Relaxed point defects in Sr3Al2O5Cu2Se2 (I4/mmm)

Each is one defect in a periodic cell, named by the atoms that it adds and removes. Nearby atoms may have rearranged, and its site needn't be the most stable one. Unless it was free, the lattice is the bulk crystal's, which may come from another functional.

Al in place of one O atom (Al19Cu18O44Se18Sr27, charge -1), loosely relaxed in r2SCAN:
126
Lattice="11.4686 0 0 0 11.4686 0 5.7343 5.7343 13.7523" pbc="T T T"
Al 3.855 3.834 1.74
Al 7.614 3.83 1.741
Al 11.476 4.12 1.714
Al 3.857 7.646 1.75
Al 7.616 7.646 1.749
Al 11.469 7.646 1.742
Al 11.482 11.176 1.717
Al 3.855 11.456 1.739
Al 7.616 11.461 1.74
O 2.029 3.903 1.997
O 9.439 3.896 2.001
O 3.88 5.762 2.046
O 7.594 5.76 2.043
O 1.959 7.645 2.015
O 9.511 7.646 2.018
O 3.879 9.528 2.045
O 7.596 9.534 2.044
O 2.029 11.384 2.002
O 9.444 11.399 2.003
O 3.847 1.911 2.066
O 7.617 1.91 2.073
O 5.734 3.824 2.086
O 5.738 7.646 2.08
O 5.734 11.466 2.082
O 11.469 5.861 2.165
O 11.47 9.433 2.164
Al 11.453 1.916 2.332
Sr 5.73 1.91 3.704
Sr 1.947 5.737 3.708
Sr 5.737 5.746 3.7
Sr 9.523 5.733 3.707
Sr 5.737 9.545 3.698
Sr 1.947 9.552 3.71
Sr 9.525 9.558 3.707
Sr 2.131 1.908 3.974
Sr 9.323 1.906 3.994
Se 3.83 7.646 5.307
Se 7.65 7.646 5.308
Se 11.473 7.644 5.319
Se 3.853 3.864 5.372
Se 7.605 3.868 5.38
Se 11.466 3.856 5.371
Se 3.854 11.422 5.37
Se 7.601 11.417 5.384
Se 11.467 11.428 5.382
Cu 9.582 3.855 6.929
Cu 13.35 3.855 6.927
Cu 11.467 5.717 6.935
Cu 3.813 5.777 6.931
Cu 7.657 5.78 6.935
Cu 5.738 7.642 6.889
Cu 9.584 7.641 6.89
Cu 13.359 7.643 6.888
Cu 3.811 9.51 6.93
Cu 7.654 9.506 6.937
Cu 11.465 9.562 6.938
Cu 9.574 11.431 6.929
Cu 13.358 11.435 6.929
Cu 3.819 13.377 6.905
Cu 7.632 13.378 6.912
Cu 11.463 13.381 6.877
Cu 5.727 3.837 6.961
Cu 5.724 11.446 6.966
Se 5.735 5.754 8.507
Se 9.538 5.765 8.526
Se 13.404 5.767 8.521
Se 5.73 9.531 8.508
Se 9.535 9.522 8.523
Se 13.4 9.526 8.521
Se 5.726 13.377 8.477
Se 9.547 13.377 8.47
Se 13.379 13.379 8.47
Sr 11.469 7.645 10.008
Sr 7.659 11.476 10.011
Sr 11.467 11.46 9.991
Sr 15.272 11.475 10.012
Sr 7.659 15.282 10.011
Sr 11.467 15.299 9.989
Sr 15.273 15.283 10.012
Sr 7.621 7.645 10.08
Sr 15.314 7.645 10.08
O 5.731 11.527 11.529
O 5.732 15.232 11.533
O 11.467 5.741 11.613
O 11.467 9.549 11.611
O 11.469 13.381 11.605
O 7.644 5.711 11.676
O 15.292 5.714 11.68
O 9.55 7.645 11.664
O 13.381 7.644 11.659
O 7.645 9.58 11.678
O 15.29 9.577 11.682
O 9.574 11.466 11.655
O 13.36 11.464 11.658
O 7.685 13.38 11.681
O 15.249 13.38 11.679
O 9.573 15.293 11.655
O 13.362 15.295 11.657
O 5.735 7.647 11.814
Al 9.576 5.735 11.931
Al 13.358 5.736 11.932
Al 9.577 9.556 11.932
Al 13.356 9.555 11.933
Al 5.732 13.379 11.923
Al 9.591 13.38 11.927
Al 13.346 13.381 11.928
Al 5.735 5.654 11.967
Al 5.734 9.639 11.967
O 9.627 5.731 13.708
O 13.31 5.737 13.709
Sr 7.683 7.648 13.704
Sr 11.466 7.645 13.719
Sr 15.252 7.647 13.7
O 9.631 9.561 13.709
O 13.306 9.554 13.71
O 5.736 9.94 13.696
Sr 7.731 11.511 13.691
Sr 11.47 11.471 13.73
Sr 15.207 11.509 13.694
O 5.733 13.38 13.71
O 9.625 13.38 13.712
O 13.315 13.382 13.712
Sr 7.729 15.249 13.692
Sr 11.47 15.29 13.728
Sr 15.212 15.254 13.694
O 5.739 16.829 13.697

Al in place of one O atom (Al19Cu18O44Se18Sr27, charge -3), loosely relaxed in r2SCAN:
126
Lattice="11.4686 0 0 0 11.4686 0 5.7343 5.7343 13.7523" pbc="T T T"
Al 11.452 0.004 0.006
Sr 5.736 1.899 0
Sr 2.036 2.029 0.002
Sr 1.902 5.738 0.001
Sr 5.729 5.734 0
O 7.541 7.541 0.001
O 3.903 7.563 0.003
O 11.472 7.677 0.014
Sr 2.009 9.467 0.019
Sr 5.727 9.567 0.001
O 3.81 11.467 0.005
Al 7.615 3.849 1.773
Al 11.468 3.801 1.792
Al 3.857 3.853 1.777
Al 3.854 7.61 1.783
Al 7.607 7.605 1.78
Al 11.468 7.653 1.818
Al 3.81 11.46 1.816
Al 7.659 11.459 1.804
O 3.852 1.947 2.023
O 7.615 1.946 2.02
O 1.95 3.862 2.018
O 9.519 3.857 2.022
O 1.954 7.603 2.04
O 9.514 7.607 2.031
O 3.868 9.507 2.03
O 7.596 9.506 2.021
O 5.737 3.839 2.122
O 3.849 5.729 2.122
O 7.622 5.726 2.124
O 11.468 5.734 2.082
O 5.731 7.607 2.127
O 5.732 11.467 2.098
Al 11.504 11.359 2.239
O 11.474 2.024 2.346
O 9.408 11.438 2.432
O 11.483 9.394 2.471
O 2.072 11.43 2.467
Sr 5.735 1.912 3.705
Sr 9.506 1.965 3.743
Sr 1.916 5.725 3.707
Sr 9.551 5.725 3.704
Sr 5.733 9.546 3.709
Sr 1.968 1.974 3.757
Sr 5.733 5.724 3.755
Sr 2.004 9.461 3.819
Sr 9.471 9.477 3.792
Se 11.467 11.465 5.188
Se 3.843 3.837 5.312
Se 7.629 3.836 5.32
Se 11.465 3.835 5.29
Se 3.852 7.611 5.326
Se 7.617 7.614 5.317
Se 11.462 7.608 5.311
Se 3.852 11.474 5.317
Se 7.618 11.474 5.31
Cu 11.469 9.572 6.811
Cu 9.578 11.471 6.807
Cu 13.36 11.479 6.814
Cu 11.475 13.362 6.808
Cu 5.729 3.838 6.942
Cu 9.564 3.821 6.87
Cu 13.374 3.815 6.868
Cu 3.841 5.719 6.942
Cu 7.624 5.728 6.942
Cu 11.467 5.719 6.871
Cu 5.737 7.629 6.943
Cu 9.552 7.641 6.882
Cu 13.379 7.641 6.879
Cu 3.822 9.56 6.876
Cu 7.648 9.56 6.87
Cu 5.735 11.481 6.882
Cu 3.826 13.385 6.886
Cu 7.637 13.38 6.882
Se 9.584 5.727 8.443
Se 13.35 5.727 8.436
Se 5.737 9.591 8.443
Se 9.584 9.586 8.434
Se 13.352 9.586 8.433
Se 9.574 13.363 8.43
Se 13.358 13.365 8.443
Se 5.735 13.367 8.465
Se 5.737 5.735 8.561
Sr 15.203 7.732 9.947
Sr 7.727 7.727 9.956
Sr 11.469 7.654 10.043
Sr 7.649 11.475 10.047
Sr 11.464 11.476 9.996
Sr 15.286 11.475 10.046
Sr 7.698 15.233 9.997
Sr 15.235 15.235 10.002
Sr 11.466 15.289 10.047
O 7.783 5.76 11.32
O 15.12 5.767 11.295
O 5.727 7.805 11.291
O 5.737 15.188 11.407
Al 5.744 5.825 11.522
O 11.464 9.594 11.623
O 9.575 11.477 11.632
O 13.351 11.473 11.626
O 11.459 13.362 11.631
O 11.464 5.734 11.655
O 9.599 7.69 11.728
O 13.328 7.697 11.727
O 7.687 9.595 11.721
O 15.247 9.597 11.715
O 5.734 11.468 11.671
O 7.679 13.347 11.725
O 15.253 13.343 11.733
O 13.342 15.249 11.732
O 9.581 15.259 11.728
Al 9.539 5.742 11.947
Al 13.386 5.741 11.939
Al 5.735 9.548 11.935
Al 9.59 9.595 11.971
Al 13.342 9.594 11.968
Al 13.34 13.347 11.974
Al 5.735 13.403 11.96
Al 9.581 13.355 11.979
O 13.379 5.732 13.748
Sr 15.18 7.743 13.73
O 5.731 9.528 13.738
O 13.291 9.646 13.748
Sr 15.151 15.165 13.749
O 9.657 9.653 13.75
Sr 15.299 11.465 13.751

Al in place of one O atom (Al19Cu18O44Se18Sr27, charge +2, atomic moments summing to 0.4 μB), loosely relaxed in r2SCAN:
126
Lattice="11.4686 0 0 0 11.4686 0 5.7343 5.7343 13.7523" pbc="T T T"
O 7.661 3.694 0.004
Al 11.91 4.126 1.604
Al 3.908 3.836 1.725
Al 11.475 7.612 1.722
Al 3.833 7.657 1.734
Al 11.654 11.167 1.669
Al 3.761 11.465 1.722
Al 7.354 11.507 1.713
Al 7.588 3.674 1.793
Al 7.697 7.549 1.753
O 3.796 1.903 2.016
O 7.685 5.65 2.004
O 3.946 5.799 2.028
O 1.917 7.612 2.005
O 3.77 9.534 2.047
O 11.438 9.461 2.044
O 5.589 11.413 2
O 5.746 3.77 2.083
O 2.116 3.941 2.065
O 11.455 5.769 2.092
O 9.531 7.634 2.066
O 5.853 7.715 2.055
O 7.793 9.805 2.101
O 1.871 11.516 2.099
O 7.549 1.742 2.197
O 10.193 12.01 2.233
Al 10.65 2.262 2.348
O 9.342 3.5 2.335
Sr 9.552 5.641 3.713
Sr 5.766 5.744 3.695
Sr 1.929 9.512 3.746
Sr 5.729 9.547 3.696
Sr 9.562 9.594 3.745
Sr 5.642 1.88 3.755
Sr 1.919 1.967 3.793
Sr 1.983 5.791 3.758
Sr 9.228 13.316 4.506
Se 7.674 7.631 5.248
Se 3.806 3.849 5.301
Se 11.468 7.63 5.27
Se 3.856 7.654 5.297
Se 3.767 11.451 5.289
Se 11.454 3.854 5.367
Se 11.463 11.451 5.352
Se 7.496 3.902 5.476
Se 7.486 11.333 5.499
Cu 13.374 3.842 6.914
Cu 9.534 3.911 6.946
Cu 3.818 5.756 6.895
Cu 11.479 5.753 6.917
Cu 5.756 7.64 6.878
Cu 9.588 7.628 6.867
Cu 13.374 7.639 6.863
Cu 3.806 9.542 6.89
Cu 11.477 9.523 6.883
Cu 13.359 11.459 6.916
Cu 3.762 13.386 6.864
Cu 11.517 13.393 6.918
Cu 5.593 3.812 6.992
Cu 7.659 5.843 6.96
Cu 7.67 9.402 6.98
Cu 9.547 11.36 6.956
Cu 5.552 11.481 6.99
Cu 7.497 13.36 7.001
Se 9.545 13.374 8.409
Se 5.724 5.749 8.497
Se 9.568 5.762 8.518
Se 13.394 5.752 8.487
Se 5.721 9.536 8.489
Se 9.587 9.511 8.512
Se 13.383 9.536 8.468
Se 5.655 13.379 8.539
Se 13.385 13.38 8.496
Sr 7.651 7.648 10.002
Sr 11.487 7.637 10.002
Sr 15.303 7.65 9.98
Sr 7.671 11.479 9.951
Sr 11.495 11.461 9.996
Sr 15.26 11.452 10.01
Sr 7.654 15.273 9.967
Sr 11.481 15.292 9.98
Sr 15.275 15.298 10.011
O 5.746 11.503 11.532
O 7.651 5.713 11.604
O 13.396 7.627 11.632
O 7.693 9.584 11.606
O 9.599 11.485 11.631
O 11.508 13.385 11.629
O 5.743 15.255 11.624
O 9.578 15.279 11.627
O 11.461 5.732 11.675
O 15.318 5.732 11.676
O 9.558 7.639 11.677
O 5.763 7.665 11.71
O 11.488 9.539 11.652
O 15.31 9.555 11.694
O 13.379 11.442 11.727
O 7.687 13.377 11.664
O 15.265 13.374 11.67
O 13.381 15.308 11.679
Al 5.773 5.689 11.909
Al 9.555 5.715 11.908
Al 13.352 5.72 11.928
Al 5.787 9.622 11.884
Al 9.592 9.571 11.906
Al 5.721 13.363 11.899
Al 9.626 13.383 11.896
Al 13.38 13.376 11.944
Al 13.368 9.543 11.96
Sr 15.259 7.597 13.423
Sr 7.79 11.576 13.537
Sr 11.398 7.641 13.637
Sr 7.698 7.651 13.591
O 5.885 9.824 13.642
Sr 7.711 15.199 13.57
Sr 15.251 15.244 13.648
O 13.391 5.781 13.723
O 9.612 9.584 13.695
Sr 11.514 11.463 13.727
Sr 15.282 11.454 13.663
O 5.722 13.338 13.692
O 9.635 13.399 13.696
O 13.392 13.411 13.735
Sr 11.455 15.263 13.684
O 5.81 17.11 13.693
O 9.478 17.17 13.695

Al in place of one Se atom (Al19Cu18O45Se17Sr27, charge +1), loosely relaxed in r2SCAN:
126
Lattice="11.4686 0 0 0 11.4686 0 5.7343 5.7343 13.7523" pbc="T T T"
O 11.468 11.469 0.025
Al 3.834 3.833 1.761
Al 7.635 3.833 1.761
Al 11.469 3.837 1.756
Al 3.834 7.634 1.761
Al 7.635 7.635 1.76
Al 11.468 7.632 1.755
Al 3.838 11.468 1.756
Al 7.633 11.467 1.755
Al 11.47 11.469 1.829
O 11.47 1.945 2.032
O 11.47 9.525 2.032
O 1.945 11.469 2.032
O 9.526 11.469 2.033
O 3.838 1.917 2.056
O 7.632 1.916 2.056
O 1.917 3.838 2.056
O 5.734 3.824 2.063
O 9.551 3.837 2.056
O 3.826 5.734 2.063
O 7.644 5.734 2.063
O 11.469 5.735 2.106
O 1.917 7.63 2.055
O 5.735 7.643 2.063
O 9.552 7.631 2.057
O 3.839 9.551 2.055
O 7.632 9.551 2.057
O 5.736 11.469 2.106
Sr 1.931 1.931 3.633
Sr 9.541 1.931 3.634
Sr 1.933 9.538 3.633
Sr 9.54 9.539 3.633
Sr 5.734 1.915 3.71
Sr 1.916 5.735 3.709
Sr 5.735 5.734 3.702
Sr 9.554 5.734 3.708
Sr 5.733 9.553 3.708
Se 3.821 3.821 5.275
Se 7.652 3.821 5.277
Se 3.822 7.652 5.276
Se 7.655 7.654 5.277
Se 11.468 3.704 5.365
Se 11.469 7.762 5.367
Se 3.702 11.469 5.365
Se 7.762 11.469 5.367
Al 11.468 11.467 5.365
Cu 11.467 5.735 6.828
Cu 5.734 11.467 6.827
Cu 5.736 3.834 6.863
Cu 9.527 3.85 6.878
Cu 13.413 3.851 6.875
Cu 3.834 5.736 6.863
Cu 7.631 5.737 6.863
Cu 5.737 7.631 6.863
Cu 9.528 7.615 6.881
Cu 13.413 7.613 6.879
Cu 3.852 9.527 6.877
Cu 7.616 9.528 6.88
Cu 3.851 13.413 6.876
Cu 7.615 13.412 6.879
Cu 11.471 9.669 6.97
Cu 9.671 11.47 6.968
Cu 13.269 11.468 6.973
Cu 11.467 13.268 6.971
Se 5.731 5.73 8.449
Se 9.557 5.731 8.448
Se 13.375 5.73 8.446
Se 5.732 9.557 8.448
Se 5.731 13.375 8.446
Se 9.54 9.539 8.469
Se 13.402 9.535 8.47
Se 9.534 13.4 8.47
Se 13.404 13.405 8.471
Sr 7.636 7.636 10.042
Sr 11.468 7.64 10.04
Sr 15.298 7.636 10.042
Sr 7.639 11.467 10.04
Sr 11.469 11.468 10.045
Sr 15.295 11.469 10.04
Sr 7.635 15.3 10.042
Sr 11.469 15.296 10.04
Sr 15.298 15.299 10.043
O 7.644 5.734 11.691
O 11.468 5.734 11.653
O 15.292 5.734 11.691
O 5.733 7.644 11.69
O 9.554 7.642 11.667
O 13.381 7.642 11.668
O 7.642 9.554 11.668
O 11.468 9.554 11.667
O 15.293 9.555 11.668
O 5.733 11.468 11.653
O 9.554 11.468 11.667
O 13.381 11.467 11.667
O 7.642 13.382 11.668
O 11.467 13.381 11.667
O 15.293 13.382 11.668
O 5.733 15.293 11.691
O 9.554 15.293 11.668
O 13.381 15.293 11.668
Al 5.734 5.735 12.001
Al 9.563 5.734 11.967
Al 13.373 5.734 11.966
Al 5.733 9.563 11.967
Al 9.553 9.553 11.96
Al 13.382 9.553 11.96
Al 5.733 13.373 11.966
Al 9.553 13.382 11.96
Al 13.382 13.382 11.96
O 9.594 5.734 13.739
O 13.344 5.734 13.738
Sr 7.638 7.638 13.743
Sr 15.299 7.638 13.743
Sr 11.468 7.654 13.732
O 5.734 9.594 13.739
O 9.561 9.561 13.737
O 13.376 9.561 13.737
Sr 7.655 11.468 13.731
Sr 11.468 11.468 13.723
Sr 15.282 11.469 13.731
O 5.733 13.344 13.738
O 9.561 13.375 13.738
O 13.376 13.375 13.737
Sr 7.639 15.298 13.743
Sr 11.469 15.282 13.731
Sr 15.299 15.299 13.744

Al in place of one Se atom (Al19Cu18O45Se17Sr27, charge +3), relaxed in r2SCAN:
126
Lattice="11.4686 0 0 0 11.4686 0 5.7343 5.7343 13.7523" pbc="T T T"
O 0 11.468 0.002
Al 3.831 3.83 1.756
Al 7.638 3.831 1.756
Al 11.469 3.828 1.765
Al 3.831 7.638 1.756
Al 7.638 7.638 1.756
Al 11.469 7.641 1.766
Al 3.828 11.468 1.765
Al 7.642 11.468 1.766
Al 11.469 11.469 1.768
O 3.827 1.912 2.058
O 7.643 1.913 2.057
O 11.469 1.907 2.11
O 1.913 3.826 2.058
O 5.734 3.824 2.053
O 9.557 3.827 2.058
O 3.825 5.735 2.053
O 7.646 5.734 2.053
O 11.47 5.734 2.082
O 1.913 7.643 2.058
O 5.734 7.645 2.053
O 9.557 7.643 2.058
O 3.827 9.557 2.058
O 7.644 9.557 2.058
O 11.469 9.563 2.111
O 1.907 11.469 2.11
O 5.735 11.468 2.081
O 9.563 11.469 2.111
Sr 1.948 1.947 3.65
Sr 5.735 1.931 3.673
Sr 9.522 1.947 3.65
Sr 1.932 5.736 3.673
Sr 5.735 5.735 3.685
Sr 9.539 5.736 3.674
Sr 1.946 9.523 3.652
Sr 5.736 9.538 3.674
Sr 9.523 9.523 3.652
Se 3.834 3.835 5.265
Se 7.638 3.834 5.264
Se 11.47 3.802 5.302
Se 3.834 7.639 5.266
Se 7.638 7.638 5.261
Se 11.47 7.669 5.306
Se 3.802 11.47 5.305
Se 7.666 11.47 5.302
Al 11.46 11.478 5.895
Cu 9.494 3.918 6.848
Cu 13.443 3.91 6.849
Cu 9.496 7.554 6.85
Cu 7.555 9.495 6.847
Cu 7.55 13.445 6.848
Cu 5.734 3.855 6.87
Cu 3.856 5.734 6.87
Cu 7.611 5.738 6.869
Cu 11.466 5.734 6.863
Cu 13.443 7.55 6.852
Cu 5.738 7.609 6.87
Cu 3.919 9.495 6.851
Cu 5.737 11.467 6.863
Cu 3.912 13.442 6.851
Cu 11.48 9.367 6.961
Cu 9.349 11.474 6.966
Cu 13.573 11.451 6.959
Cu 11.459 13.588 6.966
Se 9.553 9.549 8.371
Se 13.392 9.542 8.384
Se 9.543 13.39 8.382
Se 13.383 13.378 8.37
Se 5.733 5.731 8.459
Se 9.558 5.733 8.462
Se 13.375 5.73 8.462
Se 5.736 9.556 8.462
Se 5.732 13.374 8.462
Sr 7.63 7.629 10.053
Sr 11.467 7.627 10.073
Sr 15.309 7.627 10.054
Sr 7.628 11.467 10.073
Sr 11.467 11.467 10.07
Sr 15.309 11.467 10.073
Sr 7.628 15.307 10.055
Sr 11.468 15.308 10.074
Sr 15.306 15.305 10.054
O 7.643 5.734 11.681
O 11.468 5.734 11.687
O 15.293 5.733 11.68
O 5.734 7.642 11.68
O 9.553 7.646 11.658
O 13.382 7.646 11.659
O 7.647 9.553 11.659
O 11.468 9.556 11.651
O 15.29 9.553 11.659
O 5.734 11.468 11.687
O 9.556 11.468 11.652
O 13.38 11.468 11.652
O 7.646 13.382 11.66
O 11.468 13.38 11.652
O 15.29 13.382 11.659
O 5.733 15.293 11.68
O 9.553 15.29 11.66
O 13.382 15.289 11.659
Al 5.734 5.734 11.977
Al 9.552 5.734 11.971
Al 13.384 5.734 11.971
Al 5.734 9.552 11.971
Al 9.556 9.556 11.967
Al 13.38 9.556 11.967
Al 5.734 13.384 11.971
Al 9.556 13.38 11.967
Al 13.38 13.379 11.968
O 9.547 5.735 13.746
O 13.392 5.734 13.747
Sr 7.65 7.649 13.729
Sr 11.469 7.646 13.742
Sr 15.287 7.65 13.729
O 5.735 9.546 13.746
O 9.558 9.558 13.736
O 13.379 9.558 13.736
Sr 7.646 11.469 13.742
Sr 11.468 11.468 13.74
Sr 15.291 11.468 13.742
O 5.734 13.39 13.747
O 9.558 13.379 13.736
O 13.379 13.379 13.737
Sr 7.65 15.287 13.729
Sr 11.468 15.291 13.742
Sr 15.288 15.287 13.728

Al in place of one Se atom (Al19Cu18O45Se17Sr27, charge -1, atomic moments summing to 1.1 μB), loosely relaxed in r2SCAN:
126
Lattice="11.4686 0 0 0 11.4686 0 5.7343 5.7343 13.7523" pbc="T T T"
Sr 1.899 1.898 0.03
Sr 9.569 1.899 0.028
Sr 1.9 9.568 0.027
Sr 9.57 9.57 0.032
O 11.469 11.469 0.059
Al 3.831 3.83 1.771
Al 7.639 3.83 1.77
Al 11.469 3.84 1.77
Al 3.831 7.637 1.77
Al 7.638 7.637 1.769
Al 11.469 7.629 1.769
Al 3.841 11.468 1.77
Al 7.63 11.468 1.768
Al 11.47 11.469 1.899
O 11.468 1.962 2.021
O 11.472 9.508 2.021
O 1.962 11.467 2.021
O 9.508 11.47 2.022
O 3.837 1.922 2.058
O 7.632 1.922 2.06
O 1.923 3.836 2.058
O 5.735 3.829 2.072
O 9.547 3.836 2.059
O 3.831 5.734 2.073
O 7.639 5.734 2.073
O 11.47 5.735 2.095
O 1.923 7.631 2.059
O 5.735 7.638 2.073
O 9.547 7.632 2.059
O 3.838 9.546 2.059
O 7.633 9.546 2.06
O 5.735 11.469 2.095
Sr 1.909 1.908 3.693
Sr 5.729 1.912 3.72
Sr 9.562 1.909 3.696
Sr 1.913 5.729 3.72
Sr 5.734 5.733 3.714
Sr 9.56 5.738 3.719
Sr 1.909 9.561 3.696
Sr 5.738 9.559 3.719
Sr 9.565 9.562 3.694
Al 11.467 11.466 5.235
Se 3.823 3.823 5.301
Se 7.649 3.825 5.3
Se 11.475 3.82 5.314
Se 3.825 7.648 5.298
Se 7.652 7.651 5.301
Se 11.464 7.651 5.316
Se 3.82 11.475 5.314
Se 7.65 11.465 5.315
Cu 11.469 9.668 6.822
Cu 9.669 11.47 6.821
Cu 13.271 11.467 6.822
Cu 11.467 13.27 6.821
Cu 5.736 3.817 6.877
Cu 9.569 3.804 6.887
Cu 13.371 3.804 6.888
Cu 3.818 5.736 6.876
Cu 7.646 5.735 6.877
Cu 11.467 5.736 6.87
Cu 5.736 7.644 6.876
Cu 9.568 7.659 6.89
Cu 13.372 7.658 6.887
Cu 3.805 9.568 6.885
Cu 7.66 9.568 6.889
Cu 5.735 11.465 6.869
Cu 3.805 13.371 6.889
Cu 7.66 13.371 6.888
Se 5.731 5.728 8.463
Se 9.547 5.728 8.461
Se 13.385 5.73 8.461
Se 5.729 9.545 8.46
Se 9.54 9.539 8.491
Se 13.4 9.537 8.496
Se 5.732 13.382 8.461
Se 9.538 13.398 8.498
Se 13.398 13.398 8.496
Sr 11.464 7.647 10.026
Sr 7.646 11.462 10.026
Sr 11.468 11.466 9.997
Sr 15.287 11.472 10.026
Sr 11.473 15.287 10.026
Sr 7.639 7.639 10.054
Sr 15.294 7.641 10.055
Sr 7.641 15.294 10.054
Sr 15.295 15.294 10.054
O 7.644 5.734 11.709
O 11.468 5.733 11.653
O 15.294 5.733 11.71
O 5.733 7.643 11.71
O 9.557 7.641 11.682
O 13.376 7.641 11.68
O 7.642 9.557 11.683
O 11.468 9.557 11.672
O 15.294 9.56 11.681
O 5.733 11.467 11.654
O 9.557 11.467 11.671
O 13.378 11.467 11.672
O 7.642 13.376 11.68
O 11.468 13.378 11.671
O 15.295 13.379 11.683
O 5.733 15.293 11.71
O 9.56 15.293 11.68
O 13.38 15.294 11.683
Al 5.735 5.735 12.029
Al 9.564 5.733 11.975
Al 13.373 5.734 11.973
Al 5.734 9.564 11.975
Al 9.554 9.553 11.964
Al 13.382 9.553 11.963
Al 5.734 13.373 11.973
Al 9.554 13.382 11.963
Al 13.382 13.381 11.962
O 9.604 5.734 13.747
O 13.334 5.734 13.745
Sr 11.469 7.654 13.741
O 5.734 9.603 13.747
O 9.566 9.565 13.745
O 13.371 9.565 13.743
Sr 7.656 11.468 13.742
Sr 11.468 11.468 13.723
Sr 15.282 11.469 13.743
O 5.734 13.334 13.746
O 9.566 13.371 13.744
O 13.371 13.37 13.743
Sr 11.47 15.281 13.742

Al in place of one Se atom (Al19Cu18O45Se17Sr27, charge -3), loosely relaxed in r2SCAN:
126
Lattice="11.4686 0 0 0 11.4686 0 5.7343 5.7343 13.7523" pbc="T T T"
O 7.593 0 -0.001
Sr 1.895 1.895 0.063
Sr 9.574 1.894 0.062
Sr 1.895 9.574 0.062
Sr 9.573 9.573 0.061
O 11.47 11.468 0.08
Al 3.829 3.829 1.762
Al 7.64 3.829 1.763
Al 11.468 3.844 1.776
Al 3.829 7.639 1.762
Al 7.639 7.639 1.762
Al 11.469 7.625 1.776
Al 3.845 11.468 1.776
Al 7.626 11.469 1.777
O 3.848 1.93 2.042
O 7.624 1.929 2.044
O 11.469 1.978 2.013
O 1.929 3.847 2.041
O 9.54 3.845 2.044
O 1.929 7.622 2.042
O 9.539 7.623 2.042
O 3.848 9.54 2.042
O 7.623 9.539 2.041
O 11.469 9.491 2.015
O 1.979 11.468 2.014
O 9.491 11.468 2.013
Al 11.469 11.468 1.954
O 5.735 3.839 2.061
O 3.84 5.734 2.061
O 7.63 5.734 2.061
O 11.469 5.735 2.08
O 5.734 7.629 2.062
O 5.735 11.469 2.08
Sr 1.914 1.916 3.724
Sr 5.734 1.93 3.71
Sr 9.558 1.911 3.729
Sr 1.929 5.735 3.71
Sr 5.735 5.735 3.712
Sr 9.54 5.735 3.71
Sr 5.735 9.541 3.71
Sr 1.914 9.555 3.727
Sr 9.555 9.558 3.726
Se 11.47 3.9 5.245
Se 11.467 7.569 5.244
Se 3.9 11.471 5.244
Se 7.568 11.469 5.245
Al 11.466 11.47 5.17
Se 3.82 3.821 5.316
Se 7.655 3.82 5.316
Se 3.819 7.656 5.317
Se 7.654 7.655 5.318
Cu 11.465 9.655 6.624
Cu 9.652 11.468 6.627
Cu 13.282 11.472 6.624
Cu 11.469 13.285 6.626
Cu 9.625 3.742 6.891
Cu 13.318 3.742 6.891
Cu 5.738 3.808 6.877
Cu 3.809 5.739 6.877
Cu 7.655 5.736 6.878
Cu 11.466 5.735 6.894
Cu 5.735 7.654 6.878
Cu 9.623 7.723 6.892
Cu 13.314 7.722 6.89
Cu 3.741 9.626 6.891
Cu 7.723 9.623 6.892
Cu 5.734 11.464 6.894
Cu 3.743 13.319 6.89
Cu 7.721 13.316 6.89
Se 5.731 5.731 8.472
Se 9.545 5.732 8.457
Se 13.388 5.731 8.456
Se 5.733 9.543 8.457
Se 5.733 13.386 8.456
Se 9.54 9.539 8.561
Se 13.399 9.534 8.565
Se 9.538 13.396 8.563
Se 13.399 13.399 8.565
Sr 11.467 7.647 10.023
Sr 7.647 11.467 10.023
Sr 11.468 11.468 9.955
Sr 15.289 11.466 10.024
Sr 11.467 15.287 10.024
Sr 7.638 7.637 10.066
Sr 15.3 7.637 10.067
Sr 7.637 15.299 10.067
Sr 15.299 15.298 10.068
O 7.642 5.734 11.728
O 11.468 5.734 11.658
O 15.295 5.734 11.729
O 5.734 7.641 11.728
O 9.556 7.635 11.697
O 13.38 7.634 11.697
O 7.635 9.556 11.697
O 11.468 9.554 11.677
O 15.302 9.555 11.698
O 5.734 11.468 11.658
O 9.554 11.468 11.676
O 13.381 11.467 11.677
O 7.635 13.38 11.696
O 11.468 13.38 11.676
O 15.301 13.38 11.698
O 5.734 15.295 11.728
O 9.556 15.301 11.698
O 13.38 15.301 11.698
Al 9.553 9.552 11.949
Al 13.384 9.552 11.949
Al 9.553 13.383 11.949
Al 13.383 13.383 11.948
Al 5.735 5.734 12.048
Al 9.563 5.734 11.981
Al 13.373 5.734 11.982
Al 5.734 9.563 11.981
Al 5.734 13.373 11.981
Sr 11.469 7.654 13.738
O 9.568 9.568 13.735
O 13.369 9.568 13.735
Sr 7.655 11.469 13.738
Sr 11.468 11.468 13.7
Sr 15.282 11.469 13.738
O 9.569 13.368 13.734
O 13.368 13.368 13.734
Sr 11.469 15.282 13.737
O 9.609 5.734 13.75
O 5.734 9.61 13.751
O 5.735 13.328 13.75
